Relaxed surfaces of Co4P3Ge (P21/m)

Miller indices refer to the conventional cell with roughly a = 7.6 Å, b = 3.3 Å, c = 15.1 Å, beta = 96.0°. A slab's termination, or an adsorbate's site, needn't be the most stable one. Unless it was free, the lattice is the bulk crystal's, which may come from another functional.

A (100) slab (16 Co, 4 Ge and 12 P atoms), relaxed in RPBE:
32
Lattice="3.324 0 0 0 15.3119 0 0 0 20.8562" pbc="T T F"
Ge 0.831 2.156 6.971
P 0.831 9.654 7.177
Co 2.493 0.304 7.625
P 0.831 6.588 7.583
P 0.831 14.062 7.659
Co 0.831 4.4 7.903
Co 2.493 8.159 7.862
Co 0.831 11.826 7.937
Co 2.493 13.537 9.163
P 2.493 3.819 9.252
Co 2.493 6.067 9.288
P 2.493 11.337 9.327
Co 0.831 2.305 9.398
Co 0.831 9.743 9.405
Ge 2.493 0.584 9.939
P 2.493 8.233 10.041
P 0.831 6.254 10.815
Ge 0.831 13.902 10.917
P 0.831 3.15 11.529
Co 2.493 4.744 11.451
Co 2.493 12.181 11.459
Co 0.831 8.419 11.568
P 0.831 10.667 11.605
Co 0.831 0.95 11.694
Co 2.493 2.66 12.919
Co 0.831 6.328 12.995
Co 2.493 10.087 12.953
P 2.493 0.424 13.197
Co 0.831 14.182 13.231
P 2.493 7.899 13.273
P 2.493 4.833 13.679
Ge 2.493 12.33 13.885

A (100) slab with H added as an adsorbate (32 Co, 8 Ge, 1 H and 24 P atoms), relaxed in RPBE with the first 32 atoms held:
65
Lattice="6.648 0 0 0 15.3119 0 0 0 20.8562" pbc="T T F"
Ge 0.831 2.156 5.721
Ge 4.155 2.156 5.721
P 0.831 9.654 5.927
P 4.155 9.654 5.927
P 0.831 6.588 6.333
P 4.155 6.588 6.333
Co 2.493 0.304 6.375
Co 5.817 0.304 6.375
P 0.831 14.062 6.409
P 4.155 14.062 6.409
Co 2.493 8.159 6.612
Co 5.817 8.159 6.612
Co 0.831 4.4 6.653
Co 4.155 4.4 6.653
Co 0.831 11.826 6.687
Co 4.155 11.826 6.687
Co 2.493 13.537 7.913
Co 5.817 13.537 7.913
P 2.493 3.819 8.002
P 5.817 3.819 8.002
Co 2.493 6.067 8.038
Co 5.817 6.067 8.038
Co 0.831 2.305 8.148
Co 4.155 2.305 8.148
P 2.493 11.337 8.077
P 5.817 11.337 8.077
Co 0.831 9.743 8.155
Co 4.155 9.743 8.155
Ge 2.493 0.584 8.689
Ge 5.817 0.584 8.689
P 2.493 8.233 8.791
P 5.817 8.233 8.791
P 0.831 6.254 9.567
P 4.155 6.25 9.566
Ge 0.831 13.891 9.665
Ge 4.155 13.91 9.651
Co 2.493 4.742 10.205
Co 5.817 4.742 10.205
Co 2.506 12.182 10.216
Co 5.803 12.182 10.216
P 0.831 3.145 10.278
P 4.155 3.147 10.281
Co 0.831 8.428 10.324
Co 4.155 8.42 10.32
P 0.831 10.682 10.346
P 4.155 10.659 10.35
Co 0.831 0.943 10.444
Co 4.155 0.954 10.436
Co 2.49 2.661 11.678
Co 5.82 2.66 11.678
Co 0.831 6.33 11.745
Co 4.155 6.331 11.746
Co 2.483 10.085 11.709
Co 5.827 10.086 11.71
P 2.49 0.426 11.972
P 5.82 0.422 11.972
P 2.49 7.898 12.015
P 5.82 7.899 12.014
Co 0.834 14.199 11.984
Co 4.152 14.204 11.955
P 2.492 4.835 12.434
P 5.817 4.835 12.434
Ge 5.645 12.34 12.65
Ge 2.664 12.337 12.65
H 0.827 13.114 13.193

A (100) slab with H added as an adsorbate (32 Co, 8 Ge, 1 H and 24 P atoms), relaxed in RPBE with the first 32 atoms held:
65
Lattice="6.648 0 0 0 15.3119 0 0 0 20.8562" pbc="T T F"
Ge 0.831 2.156 5.721
Ge 4.155 2.156 5.721
P 0.831 9.654 5.927
P 4.155 9.654 5.927
P 0.831 6.588 6.333
P 4.155 6.588 6.333
Co 2.493 0.304 6.375
Co 5.817 0.304 6.375
P 0.831 14.062 6.409
P 4.155 14.062 6.409
Co 2.493 8.159 6.612
Co 5.817 8.159 6.612
Co 0.831 4.4 6.653
Co 4.155 4.4 6.653
Co 0.831 11.826 6.687
Co 4.155 11.826 6.687
Co 2.493 13.537 7.913
Co 5.817 13.537 7.913
P 2.493 3.819 8.002
P 5.817 3.819 8.002
Co 2.493 6.067 8.038
Co 5.817 6.067 8.038
Co 0.831 2.305 8.148
Co 4.155 2.305 8.148
P 2.493 11.337 8.077
P 5.817 11.337 8.077
Co 0.831 9.743 8.155
Co 4.155 9.743 8.155
Ge 2.493 0.584 8.689
Ge 5.817 0.584 8.689
P 2.493 8.233 8.791
P 5.817 8.233 8.791
P 0.835 6.253 9.568
P 4.151 6.253 9.568
Ge 0.825 13.904 9.67
Ge 4.161 13.904 9.67
Co 2.493 4.734 10.198
Co 5.817 4.757 10.209
Co 2.493 12.173 10.192
Co 5.817 12.172 10.194
P 0.836 3.147 10.277
P 4.15 3.147 10.277
Co 0.826 8.425 10.323
Co 4.16 8.425 10.323
Co 0.837 0.944 10.448
Co 4.149 0.944 10.448
P 0.827 10.669 10.355
P 4.159 10.669 10.355
Co 2.493 2.636 11.677
Co 5.817 2.701 11.674
Co 0.894 6.334 11.749
Co 4.092 6.334 11.749
Co 2.493 10.104 11.738
Co 5.817 10.073 11.706
P 2.493 0.368 11.952
P 5.817 0.515 11.973
P 2.493 7.941 11.994
P 5.817 7.862 12.037
Co 0.657 14.175 11.988
Co 4.329 14.175 11.988
P 2.493 4.784 12.432
P 5.817 4.897 12.433
Ge 5.817 12.309 12.646
Ge 2.493 12.615 12.567
H 2.493 10.951 13.169

A (100) slab with H added as an adsorbate (32 Co, 8 Ge, 1 H and 24 P atoms), relaxed in RPBE with the first 32 atoms held:
65
Lattice="6.648 0 0 0 15.3119 0 0 0 20.8562" pbc="T T F"
Ge 0.831 2.156 5.721
Ge 4.155 2.156 5.721
P 0.831 9.654 5.927
P 4.155 9.654 5.927
P 0.831 6.588 6.333
P 4.155 6.588 6.333
Co 2.493 0.304 6.375
Co 5.817 0.304 6.375
P 0.831 14.062 6.409
P 4.155 14.062 6.409
Co 2.493 8.159 6.612
Co 5.817 8.159 6.612
Co 0.831 4.4 6.653
Co 4.155 4.4 6.653
Co 0.831 11.826 6.687
Co 4.155 11.826 6.687
Co 2.493 13.537 7.913
Co 5.817 13.537 7.913
P 2.493 3.819 8.002
P 5.817 3.819 8.002
Co 2.493 6.067 8.038
Co 5.817 6.067 8.038
Co 0.831 2.305 8.148
Co 4.155 2.305 8.148
P 2.493 11.337 8.077
P 5.817 11.337 8.077
Co 0.831 9.743 8.155
Co 4.155 9.743 8.155
Ge 2.493 0.584 8.689
Ge 5.817 0.584 8.689
P 2.493 8.233 8.791
P 5.817 8.233 8.791
P 0.831 6.249 9.558
P 4.155 6.258 9.575
Ge 0.831 13.868 9.686
Ge 4.155 13.929 9.653
Co 2.492 4.744 10.203
Co 5.818 4.744 10.203
P 0.831 10.722 10.214
Co 2.565 12.17 10.212
Co 5.745 12.17 10.212
P 0.831 3.147 10.277
P 4.155 3.152 10.279
Co 0.831 8.402 10.284
Co 0.831 0.945 10.445
Co 4.155 0.953 10.445
Co 4.155 8.449 10.369
P 4.155 10.631 10.534
Co 2.489 2.663 11.673
Co 5.821 2.663 11.673
Co 0.831 6.321 11.738
Co 4.155 6.342 11.748
Co 2.258 10.094 11.759
Co 6.052 10.094 11.759
P 2.494 0.43 11.952
P 5.816 0.43 11.952
P 2.453 7.894 12.029
P 5.858 7.894 12.029
Co 0.831 14.191 11.99
Co 4.155 14.184 11.973
P 2.497 4.837 12.432
P 5.813 4.837 12.432
Ge 2.504 12.367 12.637
Ge 5.806 12.367 12.637
H 0.831 10.225 12.683

A (100) slab (32 Co, 8 Ge and 24 P atoms), relaxed in RPBE with the first 32 atoms held:
64
Lattice="6.648 0 0 0 15.3119 0 0 0 20.8562" pbc="T T F"
Ge 0.831 2.156 5.721
Ge 4.155 2.156 5.721
P 0.831 9.654 5.927
P 4.155 9.654 5.927
P 0.831 6.588 6.333
P 4.155 6.588 6.333
Co 2.493 0.304 6.375
Co 5.817 0.304 6.375
P 0.831 14.062 6.409
P 4.155 14.062 6.409
Co 2.493 8.159 6.612
Co 5.817 8.159 6.612
Co 0.831 4.4 6.653
Co 4.155 4.4 6.653
Co 0.831 11.826 6.687
Co 4.155 11.826 6.687
Co 2.493 13.537 7.913
Co 5.817 13.537 7.913
P 2.493 3.819 8.002
P 5.817 3.819 8.002
Co 2.493 6.067 8.038
Co 5.817 6.067 8.038
Co 0.831 2.305 8.148
Co 4.155 2.305 8.148
P 2.493 11.337 8.077
P 5.817 11.337 8.077
Co 0.831 9.743 8.155
Co 4.155 9.743 8.155
Ge 2.493 0.584 8.689
Ge 5.817 0.584 8.689
P 2.493 8.233 8.791
P 5.817 8.233 8.791
P 0.833 6.252 9.568
P 4.153 6.252 9.568
Ge 0.83 13.903 9.666
Ge 4.156 13.903 9.666
Co 2.493 4.738 10.199
Co 5.817 4.748 10.208
Co 2.493 12.183 10.21
Co 5.817 12.179 10.211
P 0.831 3.149 10.278
P 4.155 3.149 10.278
Co 0.827 8.419 10.319
Co 4.159 8.419 10.319
Co 0.836 0.95 10.442
Co 4.15 0.95 10.442
P 0.827 10.666 10.352
P 4.159 10.666 10.352
Co 2.493 2.649 11.672
Co 5.817 2.671 11.672
Co 0.872 6.328 11.748
Co 4.114 6.328 11.748
Co 2.493 10.104 11.705
Co 5.817 10.075 11.706
P 2.493 0.403 11.95
P 5.817 0.445 11.947
P 2.493 7.93 12.017
P 5.817 7.871 12.032
Co 0.791 14.183 11.979
Co 4.195 14.183 11.979
P 2.493 4.803 12.432
P 5.817 4.865 12.431
Ge 5.817 12.318 12.642
Ge 2.493 12.353 12.634
